Relaxed surfaces of Sr2Ga2Se5 (Pbca)

Miller indices refer to the conventional cell with roughly a = 11.7 Å, b = 13.0 Å, c = 12.5 Å. A slab's termination, or an adsorbate's site, needn't be the most stable one. Unless it was free, the lattice is the bulk crystal's, which may come from another functional.

A (100) slab (16 Ga, 40 Se and 16 Sr atoms), relaxed in r2SCAN+rVV10:
72
Lattice="12.5294 0 0 0 13.0296 0 0 0 26.98" pbc="T T F"
Se 3.619 9.359 7.703
Se 9.884 10.186 7.703
Sr 0.421 9.481 7.91
Sr 6.685 10.063 7.91
Se 7.705 7.318 8.437
Se 1.441 12.227 8.437
Se 7.7 0.303 8.632
Se 1.436 6.211 8.632
Ga 3.4 7.455 8.962
Ga 9.665 12.09 8.962
Ga 0.539 0.361 10.232
Ga 6.804 6.154 10.232
Se 0.32 2.711 10.273
Se 6.585 3.803 10.273
Se 4.437 0.646 10.533
Se 10.702 5.869 10.533
Sr 9.58 2.605 10.573
Sr 3.315 3.91 10.573
Sr 9.4 8.76 10.614
Sr 3.135 10.784 10.614
Ga 0.377 6.762 10.825
Se 0.124 9.133 10.824
Se 6.389 10.411 10.824
Ga 6.642 12.783 10.825
Se 4.518 6.916 10.914
Se 10.782 12.628 10.914
Se 7.751 6.834 12.461
Se 1.487 12.71 12.461
Se 7.699 0.921 12.626
Se 1.435 5.594 12.626
Ga 3.716 0.625 12.854
Ga 9.981 5.89 12.854
Sr 0.36 2.581 13.381
Sr 6.625 3.934 13.381
Se 3.525 2.887 13.472
Se 9.79 3.628 13.472
Se 2.74 9.402 13.508
Se 9.004 10.142 13.508
Sr 5.904 9.095 13.599
Sr 12.169 10.449 13.599
Ga 2.549 7.14 14.126
Ga 8.813 12.405 14.126
Se 11.095 7.436 14.354
Se 4.83 12.109 14.354
Se 11.043 0.319 14.519
Se 4.778 6.196 14.519
Se 1.747 0.402 16.066
Se 8.012 6.113 16.066
Ga 5.887 0.247 16.155
Se 6.14 2.618 16.156
Se 12.405 3.897 16.156
Ga 12.152 6.268 16.155
Sr 9.394 2.245 16.366
Sr 3.129 4.269 16.366
Se 1.828 7.161 16.447
Sr 9.214 9.12 16.407
Sr 2.95 10.424 16.407
Se 8.092 12.384 16.447
Ga 5.726 6.876 16.748
Se 5.945 9.226 16.707
Se 12.21 10.318 16.707
Ga 11.991 12.668 16.748
Ga 2.864 0.94 18.018
Ga 9.129 5.575 18.018
Se 11.094 6.818 18.348
Se 4.829 12.726 18.348
Se 11.089 0.803 18.543
Se 4.824 5.712 18.543
Sr 5.844 2.967 19.07
Sr 12.109 3.548 19.07
Se 2.645 2.844 19.277
Se 8.91 3.671 19.277

A (110) slab (32 Ga, 80 Se and 32 Sr atoms), relaxed in r2SCAN+rVV10 with the first 88 atoms held:
144
Lattice="12.5294 0 0 0 17.4603 0 0 0 33.6137" pbc="T T F"
Sr 5.928 5.798 11.995
Se 8.031 10.344 12.037
Ga 12.082 10.577 12.029
Sr 5.928 14.5 12.027
Se 10.763 1.467 12.201
Se 2.763 6.071 12.162
Se 2.763 14.697 12.278
Ga 6.712 1.486 12.434
Ga 0.447 2.382 12.506
Se 4.499 2.401 12.739
Se 9.028 6.631 12.662
Se 9.028 15.258 12.778
Sr 12.193 6.829 12.914
Ga 5.817 10.751 12.911
Se 1.766 10.984 12.903
Sr 12.193 15.53 12.946
Se 4.848 8.617 13.446
Se 1.513 0.466 13.623
Ga 8.784 8.735 13.682
Sr 9.454 3.802 14.093
Se 0.17 4.072 14.15
Se 11.016 9.686 14.06
Sr 9.34 12.489 14.141
Se 6.094 12.576 14.403
Ga 3.745 0.95 14.525
Se 7.681 1.198 14.615
Se 4.848 16.262 14.662
Ga 8.784 16.51 14.752
Se 6.435 4.884 14.874
Sr 3.19 4.971 15.136
Se 12.359 13.388 15.127
Se 1.513 7.774 15.217
Sr 3.075 13.659 15.184
Ga 3.745 8.725 15.595
Se 11.016 16.994 15.654
Se 7.681 8.843 15.831
Sr 0.337 1.93 16.331
Se 10.763 6.476 16.373
Ga 6.712 6.709 16.366
Sr 0.337 10.631 16.363
Se 3.502 2.202 16.499
Se 8.031 15.059 16.538
Se 3.502 10.829 16.615
Ga 12.082 15.078 16.771
Ga 5.817 15.974 16.843
Se 9.766 2.763 16.999
Se 9.766 11.39 17.115
Se 1.766 15.993 17.076
Ga 0.447 6.883 17.248
Se 4.499 7.116 17.24
Sr 6.601 2.96 17.25
Sr 6.601 11.662 17.282
Se 1.416 4.748 17.782
Ga 10.01 4.866 18.019
Se 4.751 14.058 17.96
Se 7.778 5.817 18.397
Sr 9.34 17.394 18.429
Se 6.094 0.203 18.486
Sr 9.454 8.62 18.478
Se 0.17 8.708 18.74
Ga 2.519 14.542 18.862
Se 1.416 12.394 18.998
Se 11.113 14.79 18.952
Ga 10.01 12.642 19.089
Se 12.359 1.016 19.211
Sr 3.075 1.103 19.473
Se 6.435 9.52 19.464
Sr 3.19 9.79 19.521
Se 4.751 3.906 19.554
Ga 2.519 4.857 19.932
Se 7.778 13.126 19.99
Se 11.113 4.975 20.168
Se 8.031 2.607 20.71
Ga 12.082 2.84 20.702
Sr 5.928 6.763 20.7
Sr 5.928 15.522 20.668
Se 2.763 15.794 20.835
Se 10.763 11.191 20.875
Se 2.763 6.96 20.951
Ga 6.712 11.209 21.107
Ga 0.447 12.106 21.18
Se 9.028 16.355 21.336
Se 4.499 12.124 21.412
Se 9.028 7.521 21.452
Ga 5.817 3.014 21.585
Se 1.766 3.247 21.577
Sr 12.193 7.793 21.619
Sr 12.193 16.552 21.587
Se 7.953 5.363 7.768
Se 10.864 14.08 7.775
Se 9.591 10.309 8.257
Se 9.788 1.635 8.43
Ga 5.973 6.079 8.543
Sr 7.018 2.498 8.748
Se 4.394 4.302 8.875
Sr 6.85 10.872 8.985
Se 1.795 12.499 9.022
Ga 9.768 12.474 9.18
Ga 0.095 14.096 9.326
Se 7.697 13.673 9.575
Sr 9.587 7.506 9.69
Se 5.679 8.037 9.719
Sr 9.56 16.326 9.777
Se 0.223 16.324 10.064
Se 1.39 2.532 10.272
Ga 10.192 2.959 10.34
Se 11.276 5.031 10.337
Se 12.378 8.749 10.536
Se 6.317 17.361 10.641
Ga 2.792 4.32 10.651
Sr 2.895 8.961 10.921
Se 4.71 11.598 10.919
Sr 3.054 0.027 10.98
Ga 2.502 12.6 11.252
Se 11.139 12.69 11.326
Se 7.809 3.432 11.446
Se 1.545 10.16 22.168
Se 4.874 0.901 22.288
Ga 8.767 0.992 22.362
Sr 9.319 13.565 22.633
Se 10.975 1.994 22.695
Sr 9.159 4.63 22.692
Ga 9.057 9.272 22.963
Se 0.053 13.691 22.973
Se 6.114 4.843 23.077
Se 5.011 8.561 23.277
Ga 3.927 10.633 23.273
Se 7.655 11.06 23.341
Se 6.488 14.728 23.549
Sr 3.295 14.726 23.837
Se 11.944 5.554 23.894
Sr 3.322 6.085 23.923
Se 1.432 17.379 24.039
Ga 6.36 16.956 24.288
Ga 3.503 1.118 24.433
Se 8.059 1.093 24.591
Sr 0.585 2.72 24.629
Se 10.658 9.29 24.738
Sr 0.753 11.094 24.866
Ga 12.237 7.513 25.07
Se 3.523 11.957 25.184
Se 3.326 3.283 25.356
Se 1.688 8.228 25.845
Se 4.599 16.972 25.839

A (012) slab (32 Ga, 80 Se and 32 Sr atoms), relaxed in r2SCAN+rVV10 with the first 68 atoms held:
144
Lattice="11.6229 0 0 0 28.9148 0 0 0 27.1876" pbc="T T F"
Ga 8.988 17.485 11.329
Sr 0.021 0.697 11.58
Ga 10.906 24.538 11.598
Se 10.808 19.02 11.667
Se 5.734 22.086 11.687
Se 3.075 0.638 11.793
Sr 2.873 8.131 11.791
Se 8.827 11.453 11.774
Sr 8.685 8.181 11.894
Se 0.815 26.378 11.937
Se 5.734 6.951 12.012
Se 6.879 18.566 11.992
Se 2.795 4.397 12.134
Se 8.887 15.243 12.1
Se 4.744 25.84 12.088
Sr 0.021 13.91 12.178
Sr 5.833 15.447 12.186
Se 8.607 24.96 12.231
Se 10.555 3.517 12.277
Se 3.075 14.114 12.265
Se 6.626 2.979 12.428
Se 1.068 10.791 12.372
Se 11.545 22.406 12.352
Sr 2.873 21.176 12.47
Se 3.016 17.904 12.591
Sr 8.685 21.226 12.574
Se 8.887 28.719 12.572
Se 11.545 7.271 12.678
Se 4.997 10.337 12.698
Ga 5.095 4.819 12.767
Sr 5.833 28.659 12.785
Ga 3.177 11.872 13.035
Ga 0.717 18.135 13.316
Ga 2.634 25.683 13.346
Ga 8.988 26.717 13.842
Ga 10.906 5.35 13.872
Ga 8.446 11.614 14.152
Ga 6.528 18.666 14.421
Sr 5.79 23.741 14.403
Se 6.626 13.148 14.49
Se 0.078 16.214 14.51
Sr 2.938 2.26 14.614
Se 8.607 5.581 14.597
Se 2.736 23.681 14.616
Sr 8.75 2.31 14.717
Se 0.078 1.08 14.835
Se 10.555 12.694 14.815
Se 4.997 20.507 14.76
Se 8.547 9.371 14.923
Se 1.068 19.969 14.911
Sr 5.79 8.039 15.001
Sr 11.601 9.575 15.009
Se 3.016 27.441 14.957
Se 2.736 8.243 15.088
Se 8.827 19.088 15.054
Se 6.879 26.56 15.1
Se 4.744 4.92 15.195
Se 5.889 16.535 15.175
Sr 2.938 15.305 15.293
Se 10.808 26.022 15.251
Se 2.795 12.033 15.414
Sr 8.75 15.354 15.397
Se 8.547 22.848 15.395
Se 5.889 1.4 15.501
Se 0.815 4.466 15.521
Sr 11.601 22.788 15.608
Ga 0.717 27.863 15.59
Ga 2.634 6.001 15.858
Ga 1.759 8.478 8.568
Se 0.675 0.063 8.704
Se 2.708 6.407 8.839
Ga 11.138 18.395 8.806
Se 6.605 24.795 8.802
Se 4.902 3.324 8.949
Se 8.695 17.306 8.946
Se 1.122 2.393 9.006
Sr 5.864 6.541 9.068
Se 11.146 8.88 9.099
Se 3.001 10.359 9.123
Se 10.576 24.664 9.112
Se 0.053 12.979 9.2
Sr 3.04 14.124 9.212
Ga 8.468 23.49 9.236
Se 8.752 21.221 9.343
Sr 0.311 21.677 9.343
Se 8.774 1.888 9.386
Se 7.051 9.261 9.402
Sr 8.743 14.076 9.359
Se 4.763 16.654 9.359
Sr 5.924 19.535 9.363
Ga 6.444 1.66 9.51
Se 2.858 20.047 9.52
Se 2.774 23.91 9.461
Se 0.872 16.349 9.645
Se 5.848 28.345 9.57
Se 8.69 5.748 9.807
Se 5.929 13.145 9.849
Sr 2.977 27.044 9.776
Ga 0.713 10.864 9.949
Sr 8.581 27.128 9.879
Sr 0.076 5.454 10.182
Ga 2.769 17.719 10.155
Ga 3.112 2.614 10.446
Ga 4.906 23.931 10.426
Ga 6.501 11.052 10.837
Ga 8.489 3.715 10.969
Ga 3.134 19.77 16.219
Ga 5.121 12.434 16.35
Ga 8.511 20.872 16.742
Ga 6.717 28.47 16.761
Ga 8.854 5.767 17.032
Sr 11.547 18.032 17.006
Ga 10.91 12.621 17.239
Se 5.694 10.341 17.339
Sr 3.042 25.272 17.309
Se 2.933 17.737 17.381
Sr 8.646 25.356 17.412
Se 10.751 7.136 17.543
Se 5.775 24.056 17.618
Se 8.765 3.438 17.668
Ga 5.179 21.825 17.678
Se 8.848 28.49 17.726
Sr 11.312 1.808 17.845
Se 2.871 2.264 17.845
Sr 5.699 3.951 17.824
Se 6.859 6.832 17.829
Sr 2.88 9.409 17.828
Se 4.572 14.225 17.786
Se 2.849 21.597 17.801
Sr 8.583 9.362 17.976
Se 11.57 10.507 17.987
Ga 3.155 28.911 17.952
Se 8.622 13.126 18.064
Se 0.477 14.606 18.089
Sr 5.759 16.944 18.119
Se 1.047 27.737 18.076
Se 2.928 6.179 18.242
Se 6.72 20.162 18.239
Se 10.501 21.093 18.182
Se 8.915 17.078 18.349
Ga 0.485 5.09 18.381
Se 5.018 27.605 18.386
Se 10.948 23.423 18.483
Ga 9.864 15.007 18.62

A (001) slab (16 Ga, 40 Se and 16 Sr atoms), relaxed in r2SCAN+rVV10:
72
Lattice="11.6229 0 0 0 13.0296 0 0 0 28.0441" pbc="T T F"
Sr 3.327 2.529 8.158
Sr 2.485 9.044 8.158
Se 6.035 3.638 8.315
Se 11.399 10.153 8.315
Se 4.705 0.051 9.08
Se 1.107 6.566 9.08
Se 8.882 6.116 9.176
Se 8.553 12.631 9.176
Se 0.861 0.962 9.289
Ga 6.575 5.624 9.345
Se 4.951 7.476 9.289
Ga 10.859 12.139 9.345
Ga 3.076 6.248 10.378
Ga 2.736 12.763 10.378
Sr 11.49 3.926 10.604
Sr 5.944 10.44 10.604
Se 3.076 3.875 10.829
Se 2.735 10.39 10.829
Sr 5.781 2.311 11.182
Sr 0.03 8.826 11.182
Se 8.775 2.807 11.293
Se 8.659 9.322 11.293
Ga 8.832 0.483 11.375
Ga 8.602 6.998 11.375
Se 6.609 5.716 12.094
Se 10.825 12.23 12.094
Se 10.61 6.148 12.525
Se 6.824 12.663 12.525
Se 3.049 0.574 12.637
Se 2.763 7.089 12.637
Ga 0.735 0.692 13.315
Ga 5.077 7.206 13.315
Se 0.075 2.91 13.671
Se 5.737 9.425 13.671
Sr 2.919 4.051 13.958
Sr 2.892 10.566 13.958
Sr 8.731 4.051 14.086
Sr 8.703 10.566 14.086
Se 5.886 2.91 14.373
Se 11.548 9.425 14.373
Ga 6.546 0.692 14.729
Ga 10.888 7.206 14.729
Se 8.86 0.574 15.407
Se 8.574 7.089 15.407
Se 4.799 6.148 15.519
Se 1.013 12.663 15.519
Se 0.798 5.716 15.95
Se 5.014 12.23 15.95
Ga 3.021 0.483 16.669
Ga 2.791 6.998 16.669
Se 2.964 2.807 16.751
Se 2.848 9.322 16.751
Sr 11.593 2.311 16.862
Sr 5.842 8.826 16.862
Se 8.887 3.875 17.215
Se 8.547 10.39 17.215
Sr 5.679 3.926 17.44
Sr 0.133 10.44 17.44
Ga 8.887 6.248 17.666
Ga 8.547 12.763 17.666
Ga 0.764 5.624 18.699
Ga 5.048 12.139 18.699
Se 6.672 0.962 18.755
Se 10.762 7.476 18.755
Se 3.07 6.116 18.868
Se 2.741 12.631 18.868
Se 10.516 0.051 18.964
Se 6.918 6.566 18.964
Se 0.223 3.638 19.729
Se 5.588 10.153 19.729
Sr 9.138 2.529 19.886
Sr 8.296 9.044 19.886
